Relaxed structures: F-43m GaP(111)B on P-3m1 MgBr2(0001)

4 cells of GaP(111)B on 4 of MgBr2(0001), with [01-1] along [11-20]; the film is strained by −0.5% and −0.5% in the plane and +0.3% along its normal. The learned potential PET-MAD placed the film on the substrate, for up to three pairs of terminations. DFT then relaxed up to 6 Å on each side of the interface, with the rest of the substrate held and the rest of the film rigid, and the same atoms of each slab alone.

The interface (24 Br, 32 Ga, 12 Mg and 32 P atoms), relaxed in r2SCAN+rVV10:
100
Lattice="7.6472 0 0 -3.8236 6.6227 0 0 0 56" pbc="T T F"
Br 1.914 1.105 7.288
Br 5.737 1.105 7.288
Br 0.002 4.416 7.288
Br 3.826 4.416 7.288
Mg 0 0.002 8.79
Mg 3.824 0.002 8.79
Mg -1.912 3.314 8.79
Mg 1.912 3.314 8.79
Br 0.003 2.209 10.285
Br 3.826 2.209 10.285
Br -1.909 5.52 10.285
Br 1.914 5.52 10.285
Br 1.912 1.104 13.545
Br 5.735 1.104 13.545
Br 0 4.415 13.545
Br 3.824 4.415 13.545
Mg 0 0 15.043
Mg 3.824 0 15.043
Mg -1.912 3.311 15.043
Mg 1.912 3.311 15.043
Br 0 2.208 16.54
Br 3.824 2.208 16.54
Br -1.912 5.519 16.54
Br 1.912 5.519 16.54
Br 5.727 1.094 19.701
Br 1.903 1.104 19.789
Br 0 4.401 19.789
Br 3.807 4.401 19.789
Mg 3.869 0.021 21.242
Mg 7.585 0.021 21.242
Mg 5.727 3.24 21.241
Mg 1.903 3.301 21.344
Br -1.92 5.509 22.679
Br -0.03 2.185 22.788
Br 3.837 2.185 22.788
Br 1.903 5.534 22.788
Ga -1.915 5.507 25.42
P 1.907 3.3 26.325
P -1.916 3.425 26.54
P -3.719 6.548 26.538
P -0.113 6.549 26.541
Ga 5.732 1.092 26.984
Ga 1.907 1.244 27.42
Ga 0.126 4.328 27.421
Ga 3.687 4.328 27.42
P 5.729 1.092 29.49
P 1.906 1.102 29.74
P 0.002 4.399 29.741
P 3.809 4.399 29.74
Ga -0.033 2.18 30.463
Ga 3.844 2.18 30.463
Ga -1.918 5.507 30.472
Ga 1.906 5.538 30.463
P -0.007 2.196 32.822
P 3.817 2.196 32.822
P -1.919 5.507 32.822
P 1.905 5.507 32.822
Ga 1.905 3.3 33.616
Ga 5.728 3.3 33.616
Ga -0.007 6.611 33.616
Ga 3.817 6.611 33.616
P 1.905 3.3 35.97
P 5.728 3.3 35.97
P -0.007 6.611 35.97
P 3.817 6.611 35.97
Ga 1.905 1.092 36.763
Ga 5.728 1.092 36.763
Ga -0.007 4.403 36.763
Ga 3.817 4.403 36.763
P 1.905 1.092 39.117
P 5.728 1.092 39.117
P -0.007 4.403 39.117
P 3.817 4.403 39.117
Ga -0.007 2.196 39.91
Ga 3.817 2.196 39.91
Ga -1.919 5.507 39.91
Ga 1.905 5.507 39.91
P -0.007 2.196 42.264
P 3.817 2.196 42.264
P -1.919 5.507 42.264
P 1.905 5.507 42.264
Ga 1.905 3.3 43.058
Ga 5.728 3.3 43.058
Ga -0.007 6.611 43.058
Ga 3.817 6.611 43.058
P 3.817 0 45.4
P 1.911 3.298 45.399
P 5.721 3.299 45.4
P 3.816 6.614 45.415
Ga -0.007 4.408 46.144
Ga 1.912 1.1 46.234
Ga 5.72 1.1 46.234
Ga 3.815 4.397 46.234
P 2.122 1.218 48.625
P 5.508 1.218 48.623
P 3.814 4.153 48.624
P -0.009 4.404 48.554
Ga -0.009 2.04 48.729
Ga -2.058 5.587 48.727
Ga 2.04 5.587 48.73

The strained slab of F-43m GaP(111)B alone (32 Ga and 32 P atoms), relaxed in r2SCAN+rVV10:
64
Lattice="7.6472 0 0 -3.8236 6.6227 0 0 0 38.4" pbc="T T F"
Ga -1.923 5.504 7.523
P 1.899 3.297 8.469
P -1.923 3.421 8.702
P -3.729 6.547 8.7
P -0.118 6.548 8.702
Ga 5.724 1.091 9.124
Ga 1.9 1.246 9.557
Ga 0.123 4.324 9.558
Ga 3.677 4.323 9.557
P 5.723 1.089 11.636
P 1.899 1.096 11.882
P -0.007 4.397 11.883
P 3.805 4.397 11.882
Ga -0.042 2.176 12.603
Ga 3.84 2.176 12.604
Ga -1.925 5.504 12.617
Ga 1.899 5.538 12.604
P -0.015 2.191 14.964
P 3.808 2.191 14.964
P -1.927 5.502 14.964
P 1.896 5.502 14.964
Ga 1.896 3.295 15.757
Ga 5.72 3.295 15.757
Ga -0.015 6.606 15.757
Ga 3.808 6.606 15.757
P 1.896 3.295 18.111
P 5.72 3.295 18.111
P -0.015 6.606 18.111
P 3.808 6.606 18.111
Ga 1.896 1.087 18.905
Ga 5.72 1.087 18.905
Ga -0.015 4.399 18.905
Ga 3.808 4.399 18.905
P 1.896 1.087 21.259
P 5.72 1.087 21.259
P -0.015 4.399 21.259
P 3.808 4.399 21.259
Ga -0.015 2.191 22.052
Ga 3.808 2.191 22.052
Ga -1.927 5.502 22.052
Ga 1.896 5.502 22.052
P -0.015 2.191 24.406
P 3.808 2.191 24.406
P -1.927 5.502 24.406
P 1.896 5.502 24.406
Ga 1.896 3.295 25.2
Ga 5.72 3.295 25.2
Ga -0.015 6.606 25.2
Ga 3.808 6.606 25.2
P 1.903 3.293 27.541
P 5.712 3.294 27.541
P -0.015 6.618 27.541
P 3.807 6.609 27.556
Ga -0.015 4.403 28.285
Ga 1.904 1.095 28.376
Ga 5.712 1.096 28.375
Ga 3.807 4.392 28.376
P -0.017 4.399 30.696
P 2.113 1.214 30.766
P 5.5 1.213 30.765
P 3.806 4.148 30.766
Ga -0.018 2.035 30.87
Ga -2.067 5.582 30.868
Ga 2.032 5.582 30.872

The interface (24 Br, 32 Ga, 12 Mg and 32 P atoms), relaxed in r2SCAN+rVV10:
100
Lattice="7.6472 0 0 -3.8236 6.6227 0 0 0 57.6" pbc="T T F"
Br 1.914 1.105 6.98
Br 5.737 1.105 6.98
Br 0.002 4.416 6.98
Br 3.826 4.416 6.98
Mg 0 0.002 8.483
Mg 3.824 0.002 8.483
Mg -1.912 3.314 8.483
Mg 1.912 3.314 8.483
Br 0.003 2.209 9.978
Br 3.826 2.209 9.978
Br -1.909 5.52 9.978
Br 1.914 5.52 9.978
Br 1.912 1.104 13.238
Br 5.735 1.104 13.238
Br 0 4.415 13.238
Br 3.824 4.415 13.238
Mg 0 0 14.735
Mg 3.824 0 14.735
Mg -1.912 3.311 14.735
Mg 1.912 3.311 14.735
Br 0 2.208 16.232
Br 3.824 2.208 16.232
Br -1.912 5.519 16.232
Br 1.912 5.519 16.232
Br 2.151 0.985 19.534
Br 5.977 0.981 19.517
Br 0.244 4.297 19.517
Br 4.061 4.298 19.518
Mg -1.667 3.19 21.005
Mg 2.157 3.194 21.03
Mg -3.582 6.499 21.031
Mg 0.251 6.498 21.027
Br 0.238 2.091 22.527
Br 4.079 2.087 22.521
Br -1.661 5.388 22.521
Br 2.162 5.395 22.524
P 2.261 3.086 25.744
P -3.414 6.504 25.744
P 0.285 6.505 25.744
Ga 6.084 0.482 26.739
Ga 0.754 4.495 26.739
Ga 3.769 4.493 26.738
Ga 2.26 0.95 26.758
P 6.088 0.985 29.038
P 0.321 4.241 29.039
P 4.209 4.24 29.037
P 2.265 0.948 29.09
Ga 0.367 2.044 29.846
Ga 4.163 2.044 29.846
Ga -1.559 5.379 29.846
Ga 2.266 5.363 29.823
P 0.353 2.052 32.195
P 4.176 2.052 32.195
P -1.559 5.363 32.195
P 2.265 5.363 32.195
Ga -1.559 3.156 32.989
Ga 2.264 3.156 32.989
Ga -3.471 6.467 32.989
Ga 0.353 6.467 32.989
P -1.559 3.156 35.343
P 2.264 3.156 35.343
P -3.471 6.467 35.343
P 0.353 6.467 35.343
Ga 2.265 0.948 36.136
Ga 6.088 0.948 36.136
Ga 0.353 4.259 36.136
Ga 4.176 4.259 36.136
P 2.265 0.948 38.49
P 6.088 0.948 38.49
P 0.353 4.259 38.49
P 4.176 4.259 38.49
Ga 0.353 2.052 39.284
Ga 4.176 2.052 39.284
Ga -1.559 5.363 39.284
Ga 2.265 5.363 39.284
P 0.353 2.052 41.638
P 4.176 2.052 41.638
P -1.559 5.363 41.638
P 2.265 5.363 41.638
Ga -1.559 3.156 42.431
Ga 2.264 3.156 42.431
Ga -3.471 6.467 42.431
Ga 0.353 6.467 42.431
P -1.592 3.205 44.795
P 2.34 3.208 44.782
P -3.45 6.438 44.798
P 0.362 6.485 44.752
Ga 2.279 0.982 45.48
Ga 6.096 0.965 45.468
Ga 0.369 4.237 45.475
Ga 4.186 4.29 45.855
P 2.283 0.843 47.84
P 6.059 0.825 47.818
P 0.318 4.211 47.803
Ga 0.337 1.946 47.984
P 4.155 4.319 48.441
Ga 4.169 1.964 48.702
Ga 1.951 5.423 49.001
Ga -1.278 5.452 49.037
P 4.202 0.114 50.601

The strained slab of F-43m GaP(111)B alone (32 Ga and 32 P atoms), relaxed in r2SCAN+rVV10:
64
Lattice="7.6472 0 0 -3.8236 6.6227 0 0 0 38.4" pbc="T T F"
P 2.285 3.078 6.789
P -3.388 6.498 6.789
P 0.31 6.498 6.789
Ga 6.108 0.475 7.788
Ga 2.284 0.943 7.808
Ga 0.779 4.488 7.788
Ga 3.791 4.488 7.788
P 2.283 0.943 10.142
P 6.107 0.98 10.089
P 0.34 4.236 10.089
P 4.227 4.236 10.089
Ga 0.386 2.039 10.898
Ga 4.181 2.039 10.898
Ga -1.54 5.375 10.898
Ga 2.283 5.358 10.874
P 0.37 2.047 13.248
P 4.193 2.047 13.248
P -1.542 5.359 13.248
P 2.281 5.359 13.248
Ga -1.542 3.151 14.041
Ga 2.281 3.151 14.041
Ga -3.454 6.463 14.041
Ga 0.37 6.463 14.041
P -1.542 3.151 16.395
P 2.281 3.151 16.395
P -3.454 6.463 16.395
P 0.37 6.463 16.395
Ga 2.281 0.944 17.189
Ga 6.105 0.944 17.189
Ga 0.37 4.255 17.189
Ga 4.193 4.255 17.189
P 2.281 0.944 19.543
P 6.105 0.944 19.543
P 0.369 4.255 19.543
P 4.193 4.255 19.543
Ga 0.37 2.047 20.336
Ga 4.193 2.047 20.336
Ga -1.542 5.359 20.336
Ga 2.281 5.359 20.336
P 0.37 2.047 22.69
P 4.193 2.047 22.69
P -1.542 5.359 22.69
P 2.281 5.359 22.69
Ga -1.542 3.151 23.483
Ga 2.281 3.151 23.483
Ga -3.454 6.463 23.483
Ga 0.37 6.463 23.483
P -1.575 3.201 25.847
P 2.357 3.204 25.834
P 0.379 6.48 25.805
P -3.433 6.434 25.85
Ga 2.296 0.978 26.533
Ga 6.112 0.961 26.521
Ga 0.385 4.233 26.528
Ga 4.203 4.286 26.907
P 2.3 0.839 28.892
P 6.075 0.82 28.87
P 0.335 4.207 28.856
Ga 0.354 1.941 29.036
P 4.172 4.315 29.493
Ga 4.186 1.959 29.754
Ga -1.261 5.448 30.09
Ga 1.968 5.418 30.054
P 4.219 0.109 31.654
